Relaxed structures from a DFT study of Se on Zr's site in free-standing monolayer 1T-ZrSe2

They can include metastable forms and reference structures, such as a clean host or a free molecule. Learned potentials proposed many of the starting structures, and made any amorphous part.

A slab (Se73Zr35), relaxed in r2SCAN+rVV10:
108
Lattice="22.7573 0 0 -11.3786 19.7084 0 0 0 19" pbc="T T F"
Se 5.692 1.097 7.923
Se 9.482 1.09 7.931
Se 13.278 1.091 7.932
Se 17.068 1.098 7.924
Se 0 4.398 7.935
Se 3.797 4.379 7.922
Se 7.589 4.381 7.929
Se 11.38 4.378 7.925
Se 15.17 4.381 7.929
Se 18.961 4.38 7.924
Se -1.897 7.667 7.94
Se 1.898 7.667 7.94
Se 5.686 7.665 7.931
Se 9.482 7.665 7.925
Se 13.278 7.665 7.925
Se 17.074 7.665 7.932
Se 11.38 10.946 7.928
Se -3.789 10.95 7.939
Se 0.001 10.951 7.94
Se 3.791 10.951 7.939
Se 7.584 10.953 7.931
Se 15.176 10.952 7.931
Se -5.686 14.231 7.939
Se -1.893 14.233 7.94
Se 1.896 14.233 7.94
Se 5.689 14.232 7.939
Se 9.486 14.233 7.923
Se 13.274 14.232 7.923
Se -7.569 17.509 7.936
Se -3.789 17.518 7.939
Se 0.001 17.515 7.939
Se 3.792 17.518 7.94
Se 7.572 17.51 7.937
Se 1.864 1.075 7.98
Se 20.894 1.076 7.981
Se 11.38 17.556 7.982
Se 0.001 0.001 9.488
Zr 3.816 -0.002 9.5
Zr 7.589 0 9.499
Zr 11.38 0 9.499
Zr 15.17 0 9.5
Zr 18.943 0 9.501
Zr -1.906 3.304 9.499
Zr 1.908 3.304 9.499
Zr 5.69 3.284 9.499
Zr 9.483 3.286 9.491
Zr 13.276 3.287 9.492
Zr 17.069 3.285 9.5
Zr -3.793 6.572 9.501
Zr 0.001 6.57 9.5
Zr 3.795 6.571 9.5
Zr 7.589 6.568 9.491
Zr 11.38 6.569 9.487
Zr 15.171 6.568 9.492
Zr -5.688 9.854 9.499
Zr -1.893 9.855 9.505
Zr 1.896 9.855 9.505
Zr 5.691 9.854 9.498
Zr 9.485 9.853 9.49
Zr 13.275 9.853 9.491
Zr -7.583 13.137 9.499
Zr -3.79 13.14 9.505
Zr 0.001 13.139 9.509
Zr 3.792 13.14 9.505
Zr 7.586 13.137 9.499
Zr 11.38 13.139 9.499
Zr -9.469 16.406 9.501
Zr -5.687 16.423 9.501
Zr -1.895 16.421 9.505
Zr 1.898 16.421 9.505
Zr 5.69 16.424 9.501
Zr 9.472 16.406 9.502
Se 0.001 2.152 11.011
Se -9.512 18.632 11.012
Se 9.517 18.633 11.013
Se 3.808 2.198 11.062
Se 7.59 2.19 11.059
Se 11.379 2.193 11.058
Se 15.169 2.19 11.06
Se 18.951 2.199 11.064
Se -1.892 5.477 11.077
Se 1.895 5.476 11.076
Se 5.692 5.476 11.059
Se 9.485 5.475 11.056
Se 13.274 5.476 11.056
Se 17.067 5.477 11.06
Se -3.794 8.757 11.066
Se 0.001 8.764 11.069
Se 3.797 8.757 11.066
Se 7.59 8.758 11.057
Se 11.38 8.757 11.055
Se 15.17 8.758 11.058
Se -5.691 12.043 11.066
Se -1.896 12.044 11.071
Se 1.898 12.044 11.071
Se 5.694 12.043 11.065
Se 9.482 12.041 11.058
Se 13.278 12.041 11.058
Se -7.58 15.329 11.077
Se -3.787 15.326 11.069
Se 0.001 15.329 11.071
Se 3.79 15.326 11.069
Se 7.583 15.329 11.077
Se 11.38 15.312 11.064
Se -5.687 18.61 11.076
Se -1.896 18.617 11.066
Se 1.898 18.617 11.066
Se 5.689 18.61 11.078

A slab (Se73Zr35), relaxed in rev-vdW-DF2:
108
Lattice="22.6628 0 0 -11.3314 19.6266 0 0 0 19" pbc="T T F"
Se 5.688 1.102 7.897
Se 9.447 1.09 7.928
Se 13.216 1.089 7.929
Se 16.975 1.102 7.898
Se 0 4.392 7.904
Se 3.798 4.376 7.898
Se 7.567 4.37 7.923
Se 11.331 4.364 7.927
Se 15.096 4.369 7.923
Se 18.865 4.376 7.899
Se -1.894 7.64 7.932
Se 1.894 7.641 7.931
Se 5.667 7.637 7.93
Se 9.445 7.631 7.927
Se 13.218 7.631 7.927
Se 16.997 7.637 7.93
Se -3.775 10.904 7.938
Se 0 10.907 7.938
Se 3.776 10.905 7.938
Se 7.551 10.901 7.929
Se 11.331 10.888 7.922
Se 15.112 10.9 7.928
Se 13.222 14.15 7.895
Se -5.661 14.166 7.928
Se -1.886 14.173 7.936
Se 1.886 14.173 7.937
Se 5.662 14.167 7.93
Se 9.44 14.151 7.897
Se -7.527 17.431 7.9
Se -3.767 17.447 7.928
Se 0 17.444 7.936
Se 3.768 17.447 7.929
Se 7.528 17.431 7.903
Se 1.87 1.081 7.956
Se 20.79 1.081 7.956
Se 11.331 17.465 7.954
Se 0.001 0.002 9.541
Zr 3.811 0.009 9.467
Zr 7.56 -0.002 9.509
Zr 11.331 0 9.515
Zr 15.103 -0.001 9.51
Zr 18.851 0.008 9.469
Zr 1.914 3.299 9.467
Zr 5.673 3.274 9.503
Zr 9.445 3.274 9.51
Zr 13.219 3.274 9.51
Zr 16.992 3.274 9.504
Zr 20.751 3.296 9.468
Zr -3.779 6.547 9.513
Zr 0 6.543 9.501
Zr 3.779 6.549 9.512
Zr 7.557 6.542 9.511
Zr 11.331 6.542 9.51
Zr 15.106 6.543 9.51
Zr -5.665 9.813 9.517
Zr -1.886 9.815 9.521
Zr 1.886 9.815 9.52
Zr 5.666 9.815 9.517
Zr 9.444 9.811 9.509
Zr 13.219 9.811 9.509
Zr -7.55 13.08 9.509
Zr -3.775 13.087 9.519
Zr 0 13.085 9.526
Zr 3.775 13.087 9.519
Zr 7.551 13.082 9.51
Zr 11.331 13.078 9.5
Zr 9.434 16.325 9.469
Zr 13.23 16.322 9.465
Zr -5.667 16.356 9.497
Zr -1.889 16.352 9.518
Zr 1.889 16.353 9.518
Zr 5.667 16.356 9.499
Se 0.001 2.164 11.021
Se -9.456 18.543 11.02
Se 9.456 18.544 11.022
Se 3.791 2.188 11.065
Se 7.554 2.181 11.087
Se 11.331 2.183 11.094
Se 15.108 2.181 11.087
Se 18.872 2.188 11.066
Se -1.883 5.444 11.092
Se 1.884 5.444 11.092
Se 5.667 5.451 11.088
Se 9.444 5.452 11.095
Se 13.22 5.452 11.095
Se 16.996 5.451 11.088
Se -3.778 8.719 11.101
Se 0 8.722 11.097
Se 3.778 8.719 11.1
Se 7.557 8.722 11.095
Se 11.332 8.723 11.094
Se 15.106 8.722 11.095
Se -5.67 11.996 11.099
Se -1.89 11.994 11.105
Se 1.89 11.994 11.105
Se 5.67 11.996 11.099
Se 9.444 11.995 11.086
Se 13.219 11.995 11.086
Se 11.333 15.25 11.064
Se -7.557 15.273 11.089
Se -3.778 15.266 11.095
Se 0 15.267 11.103
Se 3.778 15.266 11.095
Se 7.558 15.273 11.091
Se -5.674 18.535 11.089
Se -1.892 18.539 11.098
Se 1.891 18.539 11.098
Se 5.673 18.535 11.091

A slab (Se73Zr35, charge -1, net moment 1 μB), relaxed in rev-vdW-DF2:
108
Lattice="22.6628 0 0 -11.3314 19.6266 0 0 0 19" pbc="T T F"
Se 5.686 1.099 7.893
Se 9.445 1.089 7.924
Se 13.213 1.089 7.928
Se 16.971 1.1 7.899
Se -0.005 4.391 7.904
Se 3.794 4.375 7.894
Se 7.565 4.368 7.923
Se 11.329 4.361 7.926
Se 15.092 4.367 7.926
Se 18.862 4.375 7.899
Se -1.897 7.639 7.925
Se 1.89 7.639 7.926
Se 5.666 7.635 7.924
Se 9.442 7.63 7.925
Se 13.215 7.629 7.924
Se 16.991 7.635 7.927
Se -3.779 10.902 7.933
Se -0.003 10.905 7.929
Se 3.773 10.903 7.935
Se 7.549 10.898 7.927
Se 11.328 10.885 7.925
Se 15.108 10.897 7.925
Se 9.438 14.147 7.897
Se 13.22 14.148 7.896
Se -5.664 14.164 7.923
Se -1.888 14.172 7.929
Se 1.884 14.172 7.929
Se 5.659 14.166 7.93
Se -7.531 17.427 7.901
Se -3.77 17.444 7.925
Se -0.002 17.443 7.936
Se 3.766 17.445 7.93
Se 7.526 17.429 7.908
Se 1.868 1.08 7.954
Se 20.788 1.078 7.959
Se 11.327 17.463 7.956
Zr 3.814 0.006 9.466
Zr 7.563 -0.002 9.509
Zr 11.329 -0.001 9.517
Zr 18.844 0.009 9.473
Zr 1.911 3.301 9.468
Zr 5.672 3.275 9.5
Zr 9.443 3.274 9.513
Zr 13.213 3.273 9.515
Zr 16.984 3.276 9.505
Zr 20.747 3.299 9.472
Zr -0.002 6.546 9.499
Zr 7.557 6.542 9.513
Zr 11.328 6.54 9.513
Zr 15.099 6.542 9.514
Zr 18.879 6.55 9.511
Zr 3.78 6.551 9.51
Zr -1.887 9.816 9.515
Zr 1.884 9.816 9.515
Zr 5.663 9.811 9.516
Zr 9.442 9.806 9.514
Zr 13.215 9.806 9.513
Zr 16.995 9.811 9.514
Zr -3.774 13.084 9.513
Zr -0.002 13.083 9.523
Zr 3.77 13.085 9.518
Zr 7.544 13.073 9.513
Zr 11.328 13.072 9.504
Zr 15.112 13.073 9.509
Zr 1.885 16.349 9.518
Zr 9.428 16.315 9.472
Zr 13.232 16.316 9.468
Zr -5.664 16.353 9.497
Zr -1.888 16.35 9.514
Zr 5.662 16.354 9.505
Zr 3.764 19.623 9.514
Se 11.33 19.623 9.535
Se -0.001 2.166 11.02
Se -9.457 18.542 11.017
Se 9.455 18.543 11.021
Se 3.788 2.186 11.062
Se 7.551 2.181 11.089
Se 11.329 2.183 11.098
Se 15.106 2.183 11.093
Se 18.87 2.19 11.069
Se -1.887 5.446 11.093
Se 1.882 5.446 11.094
Se 5.664 5.448 11.09
Se 9.441 5.451 11.104
Se 13.217 5.451 11.103
Se 16.994 5.452 11.093
Se -3.78 8.72 11.101
Se -0.003 8.722 11.094
Se 3.775 8.718 11.102
Se 7.555 8.72 11.097
Se 11.329 8.721 11.102
Se 15.105 8.721 11.096
Se -5.67 11.994 11.1
Se -1.892 11.992 11.106
Se 1.887 11.991 11.106
Se 5.667 11.993 11.106
Se 9.443 11.991 11.092
Se 13.219 11.991 11.091
Se 11.332 15.247 11.066
Se -7.559 15.269 11.091
Se -3.78 15.263 11.092
Se -0.003 15.266 11.106
Se 3.775 15.264 11.097
Se 7.557 15.27 11.097
Se -5.675 18.533 11.091
Se -1.894 18.537 11.102
Se 1.889 18.537 11.107
Se 5.672 18.535 11.098

A slab (Se73Zr35, charge -2), relaxed in rev-vdW-DF2:
108
Lattice="22.6628 0 0 -11.3314 19.6266 0 0 0 19" pbc="T T F"
Se 5.71 1.09 7.539
Se 2.011 1.166 7.495
Se 3.794 4.404 7.541
Se 9.464 1.082 7.593
Se 13.244 1.069 7.636
Se 20.521 1.124 7.584
Se 15.143 4.329 7.625
Se 18.903 4.299 7.637
Se -0.06 4.363 7.605
Se 7.577 4.378 7.554
Se 11.355 4.364 7.585
Se -1.878 7.632 7.586
Se 1.887 7.641 7.595
Se 13.229 7.642 7.589
Se 16.998 7.619 7.572
Se 5.666 7.66 7.596
Se 9.454 7.657 7.587
Se -3.778 10.905 7.572
Se 0.009 10.91 7.6
Se 3.773 10.924 7.629
Se 7.545 10.942 7.64
Se 15.095 10.914 7.573
Se 11.317 10.954 7.627
Se -5.662 14.187 7.583
Se -1.88 14.183 7.598
Se 1.91 14.188 7.647
Se 13.173 14.221 7.634
Se 11.234 17.213 7.574
Se -7.585 17.398 7.597
Se -3.773 17.446 7.591
Se 0.012 17.436 7.626
Se 5.667 14.203 7.693
Se 3.8 17.435 7.69
Se 17.078 1.026 7.765
Se 9.424 14.283 7.768
Se 7.575 17.464 7.842
Se 10.742 19.281 8.792
Zr 3.689 0.02 9.094
Zr 1.858 3.185 9.102
Zr 5.642 3.261 9.094
Zr 9.436 3.259 9.141
Zr 7.538 6.548 9.144
Zr 18.881 6.505 9.142
Zr -5.658 9.82 9.15
Zr 15.072 13.102 9.141
Zr 7.509 0.006 9.174
Zr 11.341 0.011 9.202
Zr 17.035 3.213 9.25
Zr 13.239 3.266 9.178
Zr 0.027 6.532 9.184
Zr 3.758 6.503 9.174
Zr 11.324 6.54 9.164
Zr 15.117 6.533 9.166
Zr -1.889 9.796 9.164
Zr 1.909 9.813 9.202
Zr 5.677 9.822 9.205
Zr 9.446 9.836 9.181
Zr 13.215 9.826 9.169
Zr -3.795 13.095 9.161
Zr -0.016 13.077 9.182
Zr 11.299 13.148 9.25
Zr -5.66 16.386 9.177
Zr -1.878 16.376 9.199
Zr 1.894 16.361 9.249
Zr -1.814 3.281 9.347
Zr 3.78 13.09 9.252
Zr 7.576 13.137 9.263
Zr -9.396 16.417 9.338
Zr 5.674 16.361 9.333
Zr 3.83 19.622 9.255
Zr 9.465 16.566 9.559
Zr 7.739 19.541 9.566
Se 0.02 2.122 10.68
Se 3.793 2.19 10.71
Se 7.544 2.206 10.724
Se 1.901 5.438 10.745
Se 5.68 5.434 10.726
Se 9.444 5.455 10.732
Se -3.789 8.727 10.73
Se 15.109 8.725 10.736
Se -5.67 11.986 10.728
Se -1.901 11.991 10.748
Se -9.478 18.583 10.677
Se -5.674 18.557 10.741
Se 11.319 2.198 10.76
Se 15.094 2.204 10.818
Se -1.892 5.52 10.794
Se 13.221 5.459 10.752
Se 17.007 5.485 10.768
Se -0.017 8.724 10.761
Se 3.774 8.712 10.765
Se 7.562 8.707 10.763
Se 11.335 8.724 10.754
Se 1.859 11.979 10.791
Se 5.654 11.967 10.815
Se 9.456 11.975 10.821
Se 13.252 11.992 10.769
Se -7.499 15.234 10.788
Se -3.788 15.255 10.757
Se -0.032 15.253 10.789
Se -1.901 18.543 10.762
Se 1.856 18.544 10.811
Se 18.903 2.239 10.915
Se 3.717 15.235 10.862
Se 7.478 15.202 10.924
Se 11.389 15.261 10.911
Se 5.565 18.507 10.923
Se 8.921 18.239 11.505
